Relaxed point defects in CuIn2Mg4AgAlLiS10 (C2)

Each is one defect in a periodic cell, named by the atoms that it adds and removes. Nearby atoms may have rearranged, and its site needn't be the most stable one. Unless it was free, the lattice is the bulk crystal's, which may come from another functional.

S in place of one In atom (Ag4Al4Cu4In7Li4Mg16S41, charge +1), loosely relaxed in r2SCAN:
80
Lattice="11.2283 0 0.009 5.6037 0 11.4188 -2.8123 -13.7793 5.7049" pbc="T T T"
Cu 5.631 0 0.041
S 4.271 -1.315 1.421
S 9.911 -1.331 1.361
In 2.806 -5.565 2.834
In 8.411 -5.567 2.881
Mg 5.613 -2.791 2.856
Mg 11.222 -2.776 2.86
S -1.258 -9.657 4.148
S 4.306 -9.639 4.138
S 1.261 -6.958 4.177
S 6.865 -6.976 4.206
S 4.194 -4.143 4.32
S 9.806 -4.109 4.34
S 6.948 -1.317 4.295
S 12.537 -1.337 4.359
Cu 8.425 -13.761 5.725
Mg -0.017 -11.053 5.705
Mg 5.605 -10.98 5.692
Ag 2.804 -8.306 5.699
Ag 8.431 -8.333 5.695
Li 11.218 -5.552 5.71
Li 5.615 -5.547 5.725
Mg 2.785 -2.735 5.714
Mg 8.41 -2.657 5.716
S 4.116 -12.39 7.042
S -1.498 -12.413 7.091
S 7.037 -4.099 7.11
S 12.598 -4.118 7.123
S 4.253 -1.327 7.07
S 9.887 -1.194 7.117
S 1.259 -9.633 7.228
S 4.335 -6.963 7.232
S 9.952 -6.966 7.221
S 6.87 -9.61 7.252
In 5.61 -13.736 8.528
Mg 5.623 -2.718 8.536
In -0.018 -13.736 8.601
Mg 2.799 -10.969 8.56
Mg 8.41 -10.955 8.57
Al 5.602 -8.277 8.572
Al 11.226 -8.277 8.552
In 8.413 -5.571 8.566
In 2.802 -5.546 8.561
Mg 11.212 -2.732 8.59
S 4.338 -9.627 9.884
S 9.957 -9.605 9.876
S 6.875 -6.968 9.909
S 12.492 -6.963 9.895
S 7.091 -12.414 10.039
S 4.234 -4.106 10.005
S 9.792 -4.105 10.025
S 6.968 -1.169 10.027
S 1.477 -12.388 10.075
S 12.571 -1.323 10.056
Cu 2.772 -13.769 11.379
Cu 8.397 -13.777 11.412
Mg 5.59 -11.057 11.42
Mg 11.221 -10.975 11.436
Ag 2.798 -8.303 11.419
Ag 8.391 -8.337 11.439
Li 5.604 -5.551 11.415
Li 11.212 -5.553 11.406
Mg 8.424 -2.669 11.426
Mg 14.037 -2.728 11.417
S 4.085 -12.534 12.735
S 9.739 -12.415 12.761
S 7.013 -4.11 12.79
S 12.632 -4.145 12.807
S 4.336 -6.954 12.944
S 9.952 -6.972 12.925
S 6.849 -9.66 12.973
S 12.51 -9.625 12.987
S 5.616 -13.765 14.319
In 11.217 -13.739 14.272
Mg 2.814 -11.034 14.259
Mg 8.382 -11.044 14.262
Al 5.599 -8.283 14.27
Al 11.209 -8.287 14.274
S 7.076 -12.583 15.788
S 12.694 -12.413 15.782

Li in place of one S atom (Ag4Al4Cu4In8Li5Mg16S39, charge +1), loosely relaxed in r2SCAN:
80
Lattice="11.2283 0 0.009 5.6037 0 11.4188 -2.8123 -13.7793 5.7049" pbc="T T T"
Cu 5.567 -0.033 0.068
S 9.89 -1.348 1.425
S 4.094 -1.195 1.44
In 2.808 -5.571 2.915
In 8.34 -5.498 2.869
Mg 11.255 -2.775 2.921
Mg 5.499 -2.64 2.859
S -1.367 -9.496 4.121
S 4.304 -9.626 4.203
S 1.235 -7.02 4.216
S 6.844 -6.935 4.231
S 4.206 -4.122 4.341
S 9.794 -4.149 4.341
S 12.552 -1.362 4.386
S 6.926 -1.316 4.352
Mg 0.593 -10.266 5.18
Li 5.605 -5.514 5.749
Li 11.221 -5.543 5.732
Mg 2.812 -2.682 5.729
Mg 8.399 -2.707 5.712
Cu 5.571 -0.017 5.717
Cu 11.221 -0.03 5.697
Li -0.064 -13.551 5.846
Mg 5.593 -11.019 5.754
Ag 2.782 -8.373 5.81
Ag 8.346 -8.249 5.789
S 4.101 -12.422 7.076
S 12.648 -4.143 7.126
S 4.292 -1.326 7.143
S 9.897 -1.343 7.095
S 4.366 -6.987 7.237
S 7.008 -4.101 7.154
S 6.942 -9.707 7.306
S 9.955 -6.944 7.252
S 1.229 -9.654 7.373
In 5.581 -13.74 8.589
In -0.493 -13.3 8.59
Mg 8.51 -11.084 8.625
Al 5.636 -8.322 8.57
Al 11.19 -8.235 8.623
In 2.817 -5.567 8.579
In 8.4 -5.557 8.591
Mg 11.227 -2.78 8.589
Mg 5.606 -2.744 8.623
Mg 2.775 -11.08 8.651
S 4.326 -9.624 9.869
S 9.937 -9.598 9.918
S 6.866 -6.982 9.912
S 12.488 -6.946 9.94
S 1.431 -12.438 10.124
S 7.089 -12.43 10.085
S 9.817 -4.15 10.055
S 4.185 -4.112 10.061
S 7.031 -1.269 10.099
S 12.517 -1.302 10.067
Cu 16.494 -0.312 11.137
Mg 5.612 -10.989 11.402
Mg 11.262 -10.986 11.446
Ag 2.778 -8.347 11.425
Li 5.602 -5.541 11.4
Mg 13.977 -2.703 11.45
Ag 8.369 -8.324 11.466
Li 11.205 -5.56 11.464
Mg 8.451 -2.794 11.514
S 4.095 -12.391 12.732
S 9.737 -12.429 12.736
S 6.992 -4.187 12.85
S 12.529 -4.066 12.846
S 4.265 -6.873 12.889
S 6.825 -9.614 13.023
S 12.473 -9.593 13.027
S 9.923 -6.979 12.974
In 5.606 -13.711 14.137
Mg 8.482 -10.996 14.192
Al 5.511 -8.178 14.201
In 11.183 -13.755 14.268
Mg 2.792 -10.995 14.255
Al 11.195 -8.261 14.323
S 7.076 -12.372 15.761
S 12.679 -12.388 15.777

Li in place of one S atom (Ag4Al4Cu4In8Li5Mg16S39, charge +3), loosely relaxed in r2SCAN:
80
Lattice="11.2283 0 0.009 5.6037 0 11.4188 -2.8123 -13.7793 5.7049" pbc="T T T"
S 4.267 -1.26 1.413
S 9.918 -1.303 1.44
In 8.401 -5.546 2.843
Mg 5.676 -2.879 2.8
In 2.768 -5.618 2.913
Mg 11.248 -2.772 2.904
In 3.435 -0.47 3.617
S -1.394 -9.503 4.069
S 4.268 -9.586 4.196
S 1.195 -7.065 4.207
S 6.813 -6.87 4.202
S 4.144 -4.071 4.298
S 9.796 -4.126 4.319
S 6.905 -1.353 4.281
S 12.566 -1.341 4.456
Mg 0.653 -10.143 5.044
Cu 5.491 -0.105 5.629
Cu 2.849 -13.735 5.692
Mg 5.58 -10.985 5.7
Ag 8.37 -8.182 5.691
Li 11.169 -5.58 5.703
Li 5.58 -5.457 5.733
Mg 8.393 -2.716 5.708
Cu 11.201 -0.004 5.753
Li 0.044 -13.529 5.881
Ag 2.776 -8.364 5.863
Mg 2.723 -2.84 5.856
S 4.119 -12.389 7.054
S 7.004 -4.082 7.146
S 4.236 -1.361 7.108
S 9.891 -1.343 7.086
S 6.818 -9.527 7.202
S 4.284 -6.878 7.22
S 9.922 -6.943 7.236
S 12.528 -4.209 7.18
S 1.148 -9.694 7.32
Mg 2.859 -10.92 8.521
Al 5.554 -8.185 8.532
In 5.58 -13.709 8.562
Al 11.179 -8.219 8.58
In 2.767 -5.536 8.649
In 8.393 -5.544 8.578
Mg 11.178 -2.781 8.618
Mg 5.64 -2.716 8.613
Mg 7.985 -10.537 8.99
S 4.357 -9.575 9.858
S 9.953 -9.605 9.896
S 6.871 -6.974 9.906
S 12.475 -6.993 9.941
S 4.215 -4.074 10.036
S 7.051 -12.427 10.123
S 9.797 -4.158 10.077
S 12.528 -1.32 10.061
S 7.065 -1.238 10.146
S 1.571 -12.218 10.157
Cu 16.467 -0.326 11.094
Mg 5.502 -11.027 11.443
Ag 2.753 -8.393 11.433
Li 11.18 -5.615 11.429
Li 5.613 -5.516 11.377
Mg 14.034 -2.684 11.442
Mg 11.191 -10.937 11.486
Ag 8.34 -8.386 11.461
Mg 8.41 -2.842 11.512
S 4.026 -12.479 12.736
S 9.745 -12.433 12.736
S 12.622 -4.171 12.733
S 4.281 -6.887 12.821
S 6.972 -4.179 12.873
S 6.797 -9.667 13.009
S 12.444 -9.586 13.04
S 9.882 -6.984 12.95
In 5.622 -13.697 14.147
Mg 2.763 -11.006 14.239
Mg 8.501 -10.984 14.179
Al 5.483 -8.191 14.151
In 11.176 -13.751 14.278
Al 11.174 -8.227 14.318
S 7.077 -12.354 15.761
S 12.661 -12.393 15.766

Li in place of one S atom (Ag4Al4Cu4In8Li5Mg16S39, charge -1), loosely relaxed in r2SCAN:
80
Lattice="11.2283 0 0.009 5.6037 0 11.4188 -2.8123 -13.7793 5.7049" pbc="T T T"
Cu 5.594 -0.078 0.043
S 10.058 -1.154 1.36
S 4.263 -1.311 1.468
In 8.427 -5.524 2.835
In 2.79 -5.563 2.86
Mg 5.599 -2.738 2.853
Mg 11.273 -2.695 2.894
S -1.324 -9.666 4.146
S 6.844 -6.924 4.15
S 4.291 -9.582 4.163
S 1.247 -6.99 4.196
S 4.23 -4.178 4.325
S 9.827 -4.129 4.316
S 6.992 -1.368 4.345
S 12.589 -1.417 4.44
Li 8.274 -10.695 5.53
Mg 5.458 -11.053 5.706
Ag 8.411 -8.086 5.711
Li 11.258 -5.524 5.713
Mg 2.853 -2.729 5.741
Cu 11.215 -0.059 5.692
Ag 2.694 -8.399 5.796
Li 5.617 -5.549 5.762
Mg 8.445 -2.711 5.752
Cu 5.696 -0.067 5.782
Mg -0.3 -11.417 5.855
Cu 8.744 -13.165 5.962
S 4.088 -12.458 7.105
S 1.139 -9.797 7.21
S 6.917 -9.701 7.2
S 4.332 -7.018 7.221
S 9.989 -6.929 7.248
S 12.671 -4.161 7.161
S 7.015 -4.097 7.179
S 9.907 -1.352 7.154
S 4.308 -1.341 7.15
Mg 8.67 -11.463 8.241
In -0.201 -13.447 8.543
Al 11.189 -8.385 8.532
Al 5.651 -8.334 8.516
In 5.632 -13.756 8.578
Mg 2.735 -11.064 8.622
In 2.823 -5.6 8.604
In 8.432 -5.546 8.606
Mg 11.268 -2.766 8.619
Mg 5.65 -2.678 8.691
S 9.867 -9.752 9.738
S 4.373 -9.655 9.824
S 12.468 -7.053 9.877
S 6.893 -7.014 9.875
S 7.173 -12.435 10.002
S 4.229 -4.153 10.069
S 9.806 -4.111 10.078
S 12.607 -1.304 10.058
S 6.927 -1.169 10.206
S 1.605 -12.402 10.263
Mg 5.685 -11.043 11.356
Mg 11.184 -11.042 11.362
Ag 2.83 -8.374 11.383
Ag 8.466 -8.41 11.364
Li 5.633 -5.599 11.423
Li 11.258 -5.555 11.415
Mg 8.43 -2.637 11.504
Mg 14.139 -2.603 11.454
S 9.646 -12.38 12.745
S 4.248 -12.457 12.76
S 6.994 -4.146 12.812
S 12.678 -4.072 12.785
S 12.435 -9.602 12.928
S 4.317 -6.982 12.93
S 9.926 -6.968 12.907
S 6.853 -9.608 12.965
Mg 2.8 -11.034 14.081
In 11.174 -13.689 14.205
Mg 8.354 -10.991 14.304
Al 5.566 -8.297 14.284
Al 11.185 -8.279 14.255
In 5.657 -13.752 14.352
S 12.676 -12.351 15.728
S 7.094 -12.409 15.862

Li in place of one S atom (Ag4Al4Cu4In8Li5Mg16S39, charge -3), relaxed in r2SCAN:
80
Lattice="11.2283 0 0.009 5.6037 0 11.4188 -2.8123 -13.7793 5.7049" pbc="T T T"
Cu 11.074 -0.063 0.055
S 9.706 -1.441 1.368
S 4.216 -1.05 1.386
In 8.57 -5 2.554
Mg 5.404 -2.746 2.659
In 2.812 -5.587 2.828
Mg 11.316 -2.724 2.751
In 8.378 -0.008 2.883
S 6.878 -6.817 3.977
S -1.317 -9.569 4.118
S 4.339 -9.64 4.15
S 1.295 -6.997 4.174
S 6.86 -1.439 4.219
S 12.608 -1.275 4.247
S 4.162 -4.133 4.304
S 10.039 -4.053 4.369
Ag 8.364 -8.084 5.579
Cu 2.859 -13.632 5.692
Mg -0.083 -10.99 5.66
Mg 5.64 -10.997 5.703
Ag 2.79 -8.359 5.717
Li 5.664 -5.56 5.681
Mg 2.72 -2.705 5.712
Mg 8.449 -2.689 5.659
Cu 5.683 0 5.703
Li 11.223 -5.602 5.753
S 10.021 -1.314 6.836
S 9.605 -12.349 7.029
S 4.248 -1.341 7.041
S 4.175 -12.341 7.102
S 6.987 -4.059 7.068
S 6.858 -9.499 7.192
S 4.258 -6.934 7.234
S 12.55 -4.107 7.21
S 1.213 -9.63 7.264
S 9.898 -6.938 7.251
In -0.053 -13.56 8.548
Mg 8.32 -10.919 8.524
Al 11.135 -8.269 8.523
Mg 2.803 -10.959 8.573
Al 5.583 -8.221 8.566
In 2.732 -5.551 8.614
Mg 5.556 -2.75 8.597
Mg 11.127 -2.602 8.632
In 8.575 -5.118 8.771
In 9.021 -0.786 9.214
S 6.827 -6.86 9.801
S 4.333 -9.591 9.884
S 9.905 -9.618 9.865
S 7.049 -12.371 10.007
S 12.367 -6.968 9.97
S 12.618 -1.187 10.018
S 1.501 -12.358 10.09
S 4.056 -4.131 10.096
S 6.741 -1.515 10.272
Li 10.355 -5.74 10.78
Cu 8.472 -13.693 11.277
Ag 8.26 -8.244 11.289
Mg 8.813 -2.758 11.279
Mg 11.236 -10.962 11.415
Li 5.647 -5.526 11.392
Mg 5.516 -11.115 11.479
Ag 2.868 -8.223 11.484
Mg 13.648 -2.885 11.5
S 11.307 -3.825 11.845
Li 12.143 -5.993 12.497
S 9.758 -12.37 12.725
S 7.206 -4.11 12.708
S 4.208 -12.572 12.819
S 6.879 -9.637 12.914
S 9.932 -7.077 12.903
S 4.449 -6.922 12.927
S 12.539 -9.63 12.976
In 11.273 -13.699 14.234
Mg 2.922 -11.11 14.177
Mg 8.382 -11.02 14.235
Al 5.613 -8.288 14.225
Al 11.262 -8.32 14.312
S 12.728 -12.371 15.762
S 7.09 -12.285 15.807

Li in place of one S atom (Ag4Al4Cu4In8Li5Mg16S39, charge +2, atomic moments summing to 0.7 μB), relaxed in r2SCAN:
80
Lattice="11.2283 0 0.009 5.6037 0 11.4188 -2.8123 -13.7793 5.7049" pbc="T T T"
S 4.296 -1.302 1.295
S 9.907 -1.319 1.423
In 8.38 -5.539 2.84
Mg 5.615 -2.815 2.821
In 2.764 -5.624 2.906
Mg 11.242 -2.773 2.911
In 3.579 -0.648 3.748
S -1.394 -9.503 4.069
S 4.267 -9.59 4.187
S 1.186 -7.065 4.202
S 6.806 -6.878 4.201
S 9.792 -4.158 4.32
S 4.135 -4.137 4.31
S 6.959 -1.342 4.296
S 12.462 -1.344 4.447
Mg 0.634 -10.156 5.075
Mg 5.569 -10.989 5.707
Ag 8.374 -8.18 5.685
Li 11.185 -5.572 5.706
Li 5.585 -5.462 5.734
Mg 8.419 -2.711 5.707
Cu 5.544 -0.071 5.66
Ag 2.78 -8.353 5.833
Mg 2.699 -2.791 5.79
Li 0.072 -13.567 5.907
S 4.119 -12.39 7.056
S 7.005 -4.077 7.141
S 4.247 -1.361 7.114
S 9.878 -1.332 7.117
S 6.821 -9.52 7.197
S 4.28 -6.873 7.214
S 9.929 -6.944 7.227
S 12.547 -4.189 7.164
S 1.176 -9.663 7.324
Al 5.552 -8.179 8.521
In 5.594 -13.714 8.562
Mg 2.846 -10.946 8.55
Al 11.186 -8.212 8.581
In 2.762 -5.523 8.637
In 8.395 -5.541 8.561
Mg 11.188 -2.773 8.614
Mg 5.625 -2.717 8.618
Mg 7.966 -10.514 9.016
S 4.366 -9.565 9.849
S 9.956 -9.594 9.89
S 6.871 -6.967 9.891
S 12.475 -6.977 9.944
S 4.209 -4.091 10.047
S 12.548 -1.316 10.04
S 7.035 -12.405 10.133
S 9.804 -4.177 10.054
S 1.591 -12.178 10.18
S 7.042 -1.248 10.151
Cu 16.446 -0.327 11.083
Mg 5.484 -11.025 11.448
Ag 2.755 -8.398 11.415
Ag 8.338 -8.387 11.443
Li 11.183 -5.601 11.44
Li 5.613 -5.524 11.385
Mg 14.013 -2.691 11.443
Cu 8.364 -13.773 11.468
Mg 11.211 -10.95 11.466
Mg 8.43 -2.845 11.5
S 9.743 -12.421 12.737
S 4.038 -12.463 12.771
S 4.267 -6.89 12.826
S 12.592 -4.147 12.768
S 9.878 -6.99 12.938
S 6.973 -4.185 12.863
S 6.795 -9.652 12.997
S 12.442 -9.575 13.036
Al 5.479 -8.191 14.15
In 5.609 -13.699 14.179
Mg 2.751 -11.001 14.239
Mg 8.483 -10.991 14.179
In 11.189 -13.755 14.256
Al 11.168 -8.229 14.311
S 12.654 -12.381 15.766
S 7.074 -12.339 15.774
Cu 8.464 -13.745 17.094

Ag in place of one S atom (Ag5Al4Cu4In8Li4Mg16S39, charge +1), loosely relaxed in r2SCAN:
80
Lattice="11.2283 0 0.009 5.6037 0 11.4188 -2.8123 -13.7793 5.7049" pbc="T T T"
Cu 5.614 -0.014 0.027
S 4.266 -1.294 1.405
S 9.901 -1.322 1.396
In 2.815 -5.564 2.869
In 8.427 -5.547 2.87
Mg 11.274 -2.767 2.881
Mg 5.599 -2.741 2.869
S -1.271 -9.62 4.181
S 4.347 -9.608 4.17
S 1.269 -6.964 4.209
S 6.887 -6.953 4.204
S 4.211 -4.132 4.329
S 9.838 -4.12 4.323
S 6.96 -1.32 4.338
S 12.58 -1.293 4.328
Mg 5.588 -10.981 5.735
Mg 0.098 -10.932 5.678
Ag 2.807 -8.316 5.72
Ag 8.434 -8.271 5.72
Li 5.618 -5.55 5.71
Li 11.236 -5.536 5.72
Mg 2.814 -2.684 5.694
Mg 8.436 -2.7 5.712
Cu 5.621 -0.007 5.711
Cu 11.249 -0.018 5.726
Ag -1.843 -12.743 6.739
S 4.116 -12.401 7.058
S 7.036 -4.139 7.091
S 12.647 -4.114 7.104
S 4.29 -1.318 7.094
S 9.903 -1.323 7.1
S 4.359 -6.965 7.224
S 9.975 -6.946 7.24
S 1.278 -9.612 7.293
S 6.912 -9.618 7.258
In -0.023 -13.614 8.546
Mg 5.609 -2.798 8.537
In 5.581 -13.711 8.576
Mg 2.821 -10.987 8.594
Al 5.627 -8.265 8.568
Al 11.236 -8.242 8.585
In 2.813 -5.553 8.55
In 8.428 -5.547 8.579
Mg 11.234 -2.761 8.579
Mg 8.383 -10.899 8.688
S 4.365 -9.61 9.873
S 9.987 -9.596 9.903
S 6.895 -6.965 9.909
S 12.51 -6.945 9.916
S 4.212 -4.134 10.033
S 9.828 -4.124 10.045
S 6.975 -1.351 10.02
S 1.502 -12.396 10.094
S 7.112 -12.426 10.076
S 12.563 -1.315 10.061
Cu 16.382 -0.426 10.948
Mg 5.623 -11.001 11.423
Ag 2.813 -8.312 11.41
Ag 8.41 -8.315 11.447
Li 5.609 -5.57 11.423
Li 11.228 -5.549 11.434
Mg 14.01 -2.734 11.424
Mg 11.248 -11.001 11.451
Mg 8.442 -2.721 11.463
S 4.122 -12.406 12.754
S 9.724 -12.395 12.768
S 7.013 -4.149 12.811
S 12.619 -4.123 12.832
S 4.338 -6.966 12.949
S 9.959 -6.96 12.945
S 6.876 -9.622 12.987
S 12.504 -9.597 12.983
In 11.177 -13.761 14.235
In 5.622 -13.714 14.236
Mg 2.825 -10.968 14.241
Mg 8.419 -10.986 14.289
Al 5.61 -8.268 14.285
Al 11.226 -8.263 14.286
S 12.674 -12.366 15.749
S 7.092 -12.425 15.791

Ag in place of one S atom (Ag5Al4Cu4In8Li4Mg16S39, charge +3), relaxed in r2SCAN:
80
Lattice="11.2283 0 0.009 5.6037 0 11.4188 -2.8123 -13.7793 5.7049" pbc="T T T"
S 4.344 -1.34 1.389
S 9.964 -1.251 1.412
In 8.462 -5.554 2.849
Mg 5.707 -2.872 2.803
In 2.797 -5.57 2.865
Mg 11.268 -2.757 2.87
In 3.314 -0.393 3.359
S -1.305 -9.616 4.087
S 4.278 -9.576 4.135
S 1.247 -7.002 4.2
S 6.862 -6.916 4.176
S 4.195 -4.112 4.293
S 9.843 -4.12 4.312
S 6.96 -1.375 4.299
S 12.578 -1.334 4.423
Mg 0.591 -10.513 5.226
Mg 5.433 -11.009 5.685
Ag 8.417 -8.141 5.702
Li 11.21 -5.553 5.699
Li 5.602 -5.515 5.705
Mg 8.432 -2.727 5.723
Cu 5.577 -0.125 5.654
Ag 8.54 -10.992 5.848
Ag 2.739 -8.39 5.768
Mg 2.766 -2.834 5.788
Cu 11.217 -0.033 5.782
S 4.106 -12.437 7.086
S 7.021 -4.138 7.11
S 4.28 -1.396 7.077
S 9.897 -1.354 7.121
S 6.805 -9.599 7.198
S 4.278 -6.924 7.189
S 9.962 -6.937 7.239
S 12.568 -4.182 7.159
S 1.215 -9.672 7.334
Al 5.533 -8.171 8.536
In 13.97 -0.095 8.504
In 5.609 -13.731 8.585
Mg 2.855 -10.977 8.561
Al 11.212 -8.22 8.584
In 2.786 -5.53 8.617
In 8.419 -5.528 8.583
Mg 5.657 -2.769 8.587
Mg 11.195 -2.794 8.623
Mg 7.857 -10.413 9.188
S 4.415 -9.628 9.85
S 9.989 -9.647 9.853
S 6.929 -7.045 9.882
S 12.497 -6.976 9.936
S 4.259 -4.144 10.036
S 9.783 -4.133 10.089
S 12.583 -1.37 10.082
S 6.962 -1.28 10.094
S 7.071 -12.443 10.157
S 1.581 -12.32 10.155
Cu 16.51 -0.157 11.099
Ag 2.822 -8.378 11.37
Li 5.654 -5.586 11.391
Li 11.215 -5.565 11.42
Mg 14.114 -2.714 11.449
Cu 11.284 -0.038 11.434
Mg 5.514 -11.087 11.493
Mg 11.22 -10.987 11.451
Ag 8.438 -8.424 11.473
Mg 8.386 -2.719 11.484
S 9.782 -12.454 12.732
S 4.074 -12.527 12.778
S 6.989 -4.157 12.827
S 12.692 -4.181 12.752
S 4.327 -6.965 12.871
S 9.923 -6.957 12.922
S 6.845 -9.674 12.98
S 12.471 -9.573 12.961
Mg 2.77 -11.011 14.124
Mg 8.489 -11.038 14.188
Al 5.614 -8.205 14.186
In 5.631 -13.754 14.277
Al 11.201 -8.236 14.269
S 7.196 -12.455 15.739
S 12.61 -12.335 15.714

Ag in place of one S atom (Ag5Al4Cu4In8Li4Mg16S39, charge -1), loosely relaxed in r2SCAN:
80
Lattice="11.2283 0 0.009 5.6037 0 11.4188 -2.8123 -13.7793 5.7049" pbc="T T T"
Cu 5.616 -0.021 0.027
S 4.346 -1.33 1.436
S 9.917 -1.34 1.397
In 8.431 -5.551 2.853
In 2.848 -5.54 2.862
Mg 11.282 -2.759 2.927
Mg 5.638 -2.735 2.87
S -1.288 -9.485 4.046
S 4.349 -9.596 4.184
S 6.896 -6.955 4.193
S 1.291 -6.947 4.168
S 4.258 -4.159 4.34
S 9.82 -4.15 4.336
S 7.009 -1.324 4.344
S 12.511 -1.474 4.529
Mg 5.633 -11.014 5.716
Mg -0.151 -10.885 5.669
Ag 2.787 -8.317 5.733
Ag 8.429 -8.338 5.727
Li 5.639 -5.571 5.729
Li 11.242 -5.558 5.708
Mg 2.826 -2.778 5.749
Mg 8.459 -2.684 5.738
Cu 11.159 -0.019 5.693
Cu 5.695 -0.049 5.777
Ag -1.746 -12.677 6.665
S 4.138 -12.401 7.057
S 7.039 -4.136 7.103
S 4.291 -1.358 7.091
S 9.974 -6.958 7.235
S 4.328 -6.941 7.247
S 12.625 -4.175 7.156
S 9.866 -1.296 7.162
S 1.256 -9.636 7.26
S 6.847 -9.566 7.256
Mg 8.499 -10.978 8.403
In 5.62 -13.701 8.564
Mg 2.786 -11.03 8.603
Al 5.595 -8.255 8.581
Al 11.234 -8.281 8.571
In 2.792 -5.571 8.611
In 8.433 -5.558 8.576
Mg 5.621 -2.769 8.564
Mg 11.214 -2.759 8.58
In -0.134 -13.584 8.669
S 9.959 -9.632 9.846
S 4.346 -9.613 9.876
S 12.488 -6.988 9.941
S 6.879 -6.945 9.911
S 7.15 -12.376 9.999
S 4.204 -4.12 10.041
S 12.542 -1.311 10.025
S 9.817 -4.137 10.051
S 6.969 -1.368 10.074
S 1.624 -12.376 10.233
Cu 16.388 -0.358 10.974
Mg 5.644 -11.026 11.396
Mg 11.251 -11.012 11.411
Ag 2.817 -8.344 11.449
Ag 8.444 -8.32 11.392
Li 5.649 -5.495 11.404
Li 11.229 -5.55 11.431
Mg 14.006 -2.683 11.414
Mg 8.497 -2.673 11.511
S 9.644 -12.354 12.701
S 4.178 -12.413 12.804
S 7.04 -4.123 12.826
S 12.636 -4.132 12.812
S 6.896 -9.599 12.943
S 9.966 -6.966 12.937
S 4.36 -6.889 12.869
S 12.489 -9.614 12.995
In 11.106 -13.749 14.13
Al 5.63 -8.205 14.192
Mg 2.824 -11.003 14.271
Mg 8.401 -10.972 14.304
Al 11.228 -8.271 14.288
In 5.63 -13.676 14.365
S 12.573 -12.425 15.633
S 7.092 -12.343 15.868

Ag in place of one S atom (Ag5Al4Cu4In8Li4Mg16S39, charge -3), relaxed in r2SCAN:
80
Lattice="11.2283 0 0.009 5.6037 0 11.4188 -2.8123 -13.7793 5.7049" pbc="T T T"
Cu 11.195 -0.023 0.052
S 9.769 -1.292 1.397
S 4.189 -1.234 1.401
Mg 5.53 -2.793 2.769
In 8.472 -5.575 2.958
Mg 11.074 -2.692 2.956
S 1.383 -6.765 3.87
S -1.223 -9.577 4.167
S 6.866 -7.038 4.228
S 4.326 -9.728 4.284
S 4.207 -4.147 4.254
S 6.9 -1.367 4.303
S 12.509 -1.305 4.385
S 9.787 -4.121 4.46
Ag 2.634 -8.132 5.484
Li 11.33 -5.671 5.618
Mg 2.802 -2.767 5.636
Mg -0.027 -10.998 5.719
Li 5.581 -5.551 5.691
Cu 5.596 -0.039 5.701
Mg 5.639 -11.08 5.769
Ag 8.452 -8.29 5.782
Mg 8.302 -2.742 5.797
Cu 11.182 -0.011 5.769
S -1.539 -12.386 7.059
S 4.062 -12.408 7.07
S 12.566 -4.1 7.087
S 9.88 -1.385 7.129
S 4.23 -1.331 7.053
S 1.306 -9.606 7.195
S 4.272 -7.022 7.176
S 9.97 -6.938 7.23
S 6.976 -4.184 7.154
S 6.846 -9.623 7.284
Al 11.187 -8.293 8.471
In 2.765 -5.544 8.472
Mg 5.571 -2.795 8.508
In -0.035 -13.675 8.638
In 5.524 -13.721 8.591
Mg 2.747 -10.993 8.56
Mg 8.378 -10.991 8.576
Al 5.549 -8.271 8.578
In 8.431 -0.008 8.585
Mg 11.16 -2.825 8.745
In 8.645 -5.331 8.958
S 9.978 -9.659 9.824
S 12.472 -6.992 9.83
S 4.278 -9.663 9.868
S 6.754 -6.987 9.897
S 4.116 -4.13 9.974
S 6.869 -1.316 10.006
S 12.559 -1.256 10.029
S 1.49 -12.354 10.14
S 7.058 -12.421 10.081
Ag 10.249 -4.092 10.944
Ag 8.278 -8.383 11.285
Mg 5.568 -11.022 11.421
Ag 2.731 -8.33 11.392
Li 5.479 -5.592 11.388
Mg 13.942 -2.729 11.395
Cu 11.178 -0.001 11.42
Mg 11.217 -10.96 11.466
Mg 8.18 -2.623 11.58
Li 11.747 -6.282 11.934
S 6.553 -3.962 12.728
S 4.136 -12.472 12.766
S 9.701 -12.367 12.753
S 12.641 -4.229 12.819
S 9.992 -7.425 12.927
S 4.268 -7.029 12.938
S 6.838 -9.673 12.965
S 12.587 -9.732 13.047
In 8.921 -5.056 13.318
In 11.234 -13.694 14.271
Mg 2.918 -11.035 14.321
Mg 8.399 -10.981 14.285
Al 5.684 -8.206 14.282
Al 11.248 -8.461 14.381
S 7.059 -12.403 15.781
S 12.762 -12.384 15.806
